Relaxed structures: amorphous Si83Na12Ti5 oxide

A learned potential made each cell by melting and quenching, and DFT then relaxed it at 0 K.

A cell of the glass, with its volume free (Na4O64Si29Ti2), relaxed in r2SCAN+rVV10:
99
Lattice="11.3528 0 0 0 11.3528 0 0 0 11.3528" pbc="T T T"
O 2.809 4.297 0.128
Si 10.745 4.764 0.059
O 8.522 8.725 0.119
Si 3.422 9.972 0.308
Si 0.385 10.539 0.41
O 1.984 10.691 0.437
O 9.547 3.903 0.69
Si 7.003 8.957 0.698
O 11.299 8.984 0.662
Si 8.333 2.893 0.901
O 6.564 10.475 0.952
O 5.802 1.42 1.104
O 5.177 4.039 1.143
O 0.501 4.723 1.237
O 8.861 1.413 1.26
Si 2.038 5.147 1.29
O 2.25 6.788 1.281
O 11.05 0.125 1.535
O 3.87 9.646 1.819
Si 5.804 2.772 1.935
O 6.831 8.011 2.011
Na 6.496 5.658 2.139
O 7.347 3.326 2.151
Si 9.752 0.652 2.386
O 4.667 7.092 2.63
O 2.849 5.017 2.724
Si 3.139 6.682 2.683
O 8.979 10.758 3.08
Si 4.004 10.129 3.335
O 4.755 0.202 3.431
O 5.032 2.737 3.356
Si 6.046 8.036 3.485
O 10.111 1.738 3.575
O 2.311 7.366 3.908
O 2.524 10.366 3.98
O 4.899 9.057 4.126
O 7.371 8.881 4.193
Si 4.474 1.541 4.278
O 6.264 6.606 4.345
Si 8.21 10.199 4.418
O 2.908 1.549 4.702
O 0.57 0.602 4.91
O 7.285 0.04 5.018
Si 2.092 0.172 5.026
Si 10.787 1.751 5.06
Si 2.357 6.871 5.439
O 11.324 3.234 5.503
O 1.438 5.533 5.601
O 9.35 9.938 5.589
O 5.2 1.513 5.717
O 7.617 2.521 5.795
Si 5.515 6.359 5.755
O 3.879 6.467 5.812
Si 6.771 1.183 6.02
O 9.885 1.107 6.264
O 5.732 4.9 6.38
O 1.945 8.151 6.376
Si 0.665 4.368 6.454
O 2.407 10.903 6.504
O 8.52 5.276 6.68
O 6.052 7.577 6.681
Ti 7.361 4.077 6.795
Si 9.783 10.927 6.803
Si 2.521 9.421 7.213
Na 9.731 6.981 7.36
O 4.129 9.368 7.429
O 6.573 0.577 7.533
O 11.161 10.417 7.466
O 11.153 5.232 7.575
O 1.587 3.701 7.666
Si 5.401 8.45 7.848
Na 3.862 5.182 8.054
O 8.793 10.793 8.07
Na 4.255 0.694 8.166
O 7.011 3.289 8.425
O 6.544 9.441 8.367
Si 7.269 10.876 8.569
O 1.775 9.499 8.656
Si 0.918 4.827 8.802
O 4.817 7.365 8.917
Si 0.194 9.817 8.923
O 2.015 5.859 9.198
O 10.637 8.49 9.262
Si 6.274 2.941 9.785
O 5.04 4.063 9.873
O 5.475 1.565 9.991
O 11.345 4.198 10.015
O 7.186 11.264 10.112
O 11.337 10.836 10.187
Si 4.666 7.615 10.522
O 3.413 8.574 10.844
O 7.421 3.043 10.934
O 6.049 8.314 10.917
O 4.454 10.943 10.9
Ti 10.123 8.071 11.013
Si 5.93 0.303 11.2
Si 4.367 4.62 11.23
O 10.2 6.282 11.192
O 4.629 6.195 11.253

A cell of the glass, with its volume free (Na4O64Si29Ti2), relaxed in r2SCAN+rVV10:
99
Lattice="11.7608 0 0 0 11.7608 0 0 0 11.7608" pbc="T T T"
O 10.12 7.336 0.148
O 10.053 2.782 0.462
Si 1.521 7.734 0.499
O 7.324 10.019 0.555
Si 8.835 10.563 0.761
O 7.603 3.798 0.861
O 0.379 8.765 1.04
Si 10.628 8.262 1.385
O 8.658 0.23 1.521
Si 9.093 3.585 1.463
O 9.654 9.515 1.667
O 2.133 6.933 1.754
O 9.628 4.968 2.057
O 3.06 4.668 2.686
O 10.635 7.342 2.711
O 8.947 2.577 2.763
O 0.406 5.201 2.795
Si 8.924 1 2.864
Si 1.936 5.803 2.906
Si 10.658 5.749 3.007
O 5.788 2.609 3.27
O 10.043 0.304 3.827
Ti 4.208 3.683 3.75
O 7.684 0.625 4.027
Si 6.331 1.637 4.397
O 3.199 2.271 4.377
O 2.08 6.473 4.378
O 10.09 5.602 4.524
O 5.203 0.635 4.978
Si 9.101 11.743 5.112
O 4.637 4.495 5.165
Si 3.715 1.18 5.414
O 2.714 11.677 5.466
O 6.939 2.493 5.649
O 8.965 10.289 5.617
O 9.206 7.886 5.712
Si 1.366 6.15 5.816
Si 10.246 6.65 5.751
O 0.028 7.124 5.839
O 9.181 1.202 6.174
O 1.148 4.632 6.161
O 2.834 9.269 6.609
Na 6.269 4.593 6.694
Si 2.298 10.785 6.734
Si 7.863 1.907 6.843
O 3.843 1.84 6.931
Si 8.919 9.036 6.907
O 0.691 10.796 6.939
O 2.349 6.748 7.014
Na 3.263 4.437 7.136
O 9.913 5.752 7.096
Na 11.25 3.679 7.177
O 8.247 3.249 7.627
O 10.344 9.353 7.616
O 7.706 9.953 7.643
O 7.05 0.782 7.651
Si 2.407 8.174 7.739
O 8.408 7.717 8.035
Si 11.748 9.893 8.117
O 3.02 11.404 8.067
Si 3.427 1.176 8.366
O 1.022 8.674 8.424
O 5.104 5.336 8.505
Si 9.325 6.462 8.455
Si 7.713 11.311 8.507
Na 6.169 7.508 8.633
O 9.18 0.116 8.905
O 3.539 8.151 8.894
O 2.158 1.988 8.976
Si 8.643 3.736 9.137
O 8.358 5.337 9.152
O 10.194 3.344 9.31
O 10.569 6.8 9.414
O 11.55 10.807 9.426
O 4.625 1.261 9.457
O 6.77 11.055 9.795
O 3.171 4.14 9.905
Si 4.525 5.066 9.96
Si 10.373 11.748 10.037
O 7.673 2.972 10.156
Si 2.279 2.864 10.367
O 10.974 1.373 10.499
Si 3.827 7.956 10.479
O 5.262 8.711 10.662
Si 10.941 3.087 10.843
O 4.056 6.404 10.768
O 0.828 3.238 10.885
Si 11 6.355 10.924
O 5.609 4.424 10.992
Si 4.55 1.236 11.104
O 10.714 4.816 11.16
O 0.806 6.733 11.191
Ti 5.954 10.303 11.179
O 9.651 10.847 11.186
Si 6.677 3.31 11.397
O 3.154 1.993 11.455
O 2.701 8.535 11.476
O 4.635 11.464 11.638
O 5.859 1.953 11.733

A cell of the glass, with its volume free (Na4O64Si30Ti), relaxed in r2SCAN+rVV10:
99
Lattice="11.3355 0 0 0 11.3355 0 0 0 11.3355" pbc="T T T"
Si 6.539 7.199 0.034
O 0.106 3.087 0.056
O 5.031 7.744 0.21
Si 3.811 8.771 0.318
Si 10.264 2.051 0.476
Si 5.993 4.338 0.549
Na 0.209 6.783 0.454
O 10.961 0.57 0.553
O 7.566 8.291 0.626
Na 2.098 1.765 0.74
O 6.611 5.799 0.827
O 6.764 10.808 0.816
Si 8.048 9.828 0.857
O 10.969 9.245 0.993
Si 5.284 0.008 1.078
O 4.261 10.106 1.119
O 2.62 8.094 1.204
O 10.089 5.469 1.579
O 9.865 2.508 1.97
O 5.765 3.596 1.959
O 8.966 10.058 2.152
O 5.251 0.91 2.404
O 3.397 2.761 2.368
O 1.175 4.217 2.513
Ti 10.614 4.211 2.508
Si 10.438 9.153 2.607
Si 2.014 8.381 2.724
Si 4.964 2.459 2.755
O 0.458 8.041 2.819
O 2.225 9.986 2.977
Si 2.537 3.854 3.251
O 9.467 8.057 3.366
O 3.519 5.123 3.543
O 11.03 10.41 3.562
O 2.722 7.537 3.911
Na 10.24 1.313 4.147
Si 1.232 10.695 4.056
O 1.434 0.943 4.219
O 5.346 2.565 4.31
O 10.035 4.253 4.312
Si 3.473 6.325 4.647
O 2.362 3.161 4.671
O 7.55 7.251 4.909
Si 9.08 7.747 4.858
O 6.499 4.879 4.973
O 4.929 6.916 5.014
Si 5.884 3.485 5.507
Si 6.361 6.39 5.544
O 1.539 9.941 5.477
O 10.085 6.65 5.555
Si 1.912 1.954 5.663
Si 9.972 5.044 5.704
O 9.207 9.076 5.797
O 2.812 5.706 6.043
O 0.342 1.891 6.17
O 2.867 0.749 6.315
O 7.025 2.698 6.354
O 4.684 3.877 6.474
O 8.611 4.795 6.572
O 11.162 4.517 6.712
Si 2.245 10.655 6.744
O 2.234 3.123 7.013
Si 3.237 4.378 6.955
O 9.555 2.451 7.142
Si 8.23 3.353 7.217
O 6.382 6.56 7.173
Si 11.123 2.948 7.268
Si 9.322 9.132 7.395
O 3.274 9.625 7.457
O 1.065 10.927 7.821
O 10.831 8.588 7.937
O 9.674 10.65 7.938
Na 0.566 6.457 7.967
O 8.08 8.394 8.075
Si 6.684 7.614 8.362
O 3.474 4.874 8.514
O 5.489 8.695 8.48
Si 11.166 10.156 8.451
O 0.194 2.92 8.822
O 7.872 3.534 8.774
Si 4.232 9.652 8.759
O 4.741 11.179 8.906
O 4.535 2.523 9.148
O 6.83 1.276 9.599
Si 5.22 1.165 9.674
Si 3.766 3.835 9.738
O 6.829 6.887 9.797
O 0.579 5.378 9.948
Si 7.76 2.535 10.037
O 0.122 10.194 10.015
Si 0.77 3.827 10.068
O 3.424 9.184 10.112
O 2.345 3.347 10.35
O 9.147 1.998 10.648
O 4.66 4.465 10.944
O 8.986 10.28 10.921
O 4.759 1.015 11.238
O 7.066 3.395 11.179
Si 10.552 10.429 11.321

A cell of the glass, with its volume free (Na4O64Si29Ti2), relaxed in r2SCAN+rVV10:
99
Lattice="11.1813 0 0 0 11.1813 0 0 0 11.1813" pbc="T T T"
Si 7.164 10.332 0.098
Na 1.979 4.077 0.288
Si 0.323 8.312 0.623
O 5.682 10.802 0.592
O 8.807 2.858 0.689
Si 7.36 3.596 0.659
O 6.22 7.13 0.698
O 6.159 2.537 0.921
O 0.062 2.924 0.934
Si 4.571 2.407 1.102
O 3.214 10.084 1.183
O 10.822 9.633 1.265
O 7.989 9.814 1.383
O 1.172 7.407 1.647
O 3.881 3.736 1.731
O 9.656 0.46 1.787
Si 4.56 10.788 1.764
O 7.307 4.546 1.995
O 4.231 1.163 2.077
Si 9.442 9.931 2.16
Ti 10.129 2.097 2.251
O 9.371 8.112 2.538
O 1.868 5.08 2.592
Na 6.987 7.425 2.623
Si 1.471 6.624 3.042
O 0.497 1.668 3.132
Si 3.182 4.252 3.113
O 5.044 10.074 3.097
O 9.145 3.181 3.386
Si 8.072 4.377 3.448
O 8.713 5.846 3.694
Si 9.715 7.12 3.763
O 9.366 10.267 3.789
O 4.201 5.183 3.932
O 0.061 6.614 3.856
O 2.699 7.179 3.877
O 2.714 2.967 3.964
Si 1.41 2.101 4.363
O 7.036 9.224 4.488
Si 5.428 9.427 4.512
O 4.883 7.937 4.585
O 7.081 4.091 4.712
Si 4.026 6.568 4.854
Si 8.585 9.407 4.907
O 9.251 7.93 5.12
O 1.85 0.751 5.164
O 0.509 3.019 5.37
O 4.933 10.41 5.71
O 5.543 5.968 5.858
Si 6.144 4.489 5.967
O 4.993 3.32 6.166
O 3.065 6.427 6.173
O 9.711 1.403 6.289
O 8.609 10.159 6.328
Si 1.391 0.182 6.612
O 0.056 10.409 6.602
Si 10.913 2.442 6.66
Si 9.776 11.08 6.938
Si 4.266 10.256 7.178
O 2.658 10.552 7.188
O 0.795 1.469 7.463
O 10.366 3.687 7.509
O 6.968 4.434 7.472
Na 7.199 6.858 7.488
Si 4.284 3.247 7.612
Si 2.75 5.862 7.617
O 4.522 8.714 7.574
O 1.267 5.27 7.653
O 3.175 2.113 7.911
O 3.752 4.677 8.063
O 4.896 0.018 8.356
Si 11.162 4.749 8.439
O 9.466 11.173 8.525
O 7.893 2.187 8.599
O 5.397 2.789 8.732
O 10.187 6.013 8.714
Si 6.901 3.436 8.793
O 2.973 6.971 8.775
Si 4.279 7.905 8.955
O 5.656 7.115 9.241
Ti 3.814 1.148 9.317
Si 8.794 1.143 9.448
O 0.34 4.026 9.849
O 8.088 6.854 9.862
O 10.058 2.005 9.98
O 2.568 11.174 10.036
Si 9.57 6.338 10.188
O 3.967 8.916 10.161
O 6.997 9.141 10.208
O 7.101 4.107 10.272
Si 6.712 7.533 10.474
O 7.884 0.409 10.553
O 3.86 2.208 10.84
O 1.382 8.985 10.762
Si 2.787 9.76 10.835
Si 10.251 3.407 10.906
O 10.457 7.446 10.946
O 9.58 4.952 11.028
Na 0.288 0.418 11.172
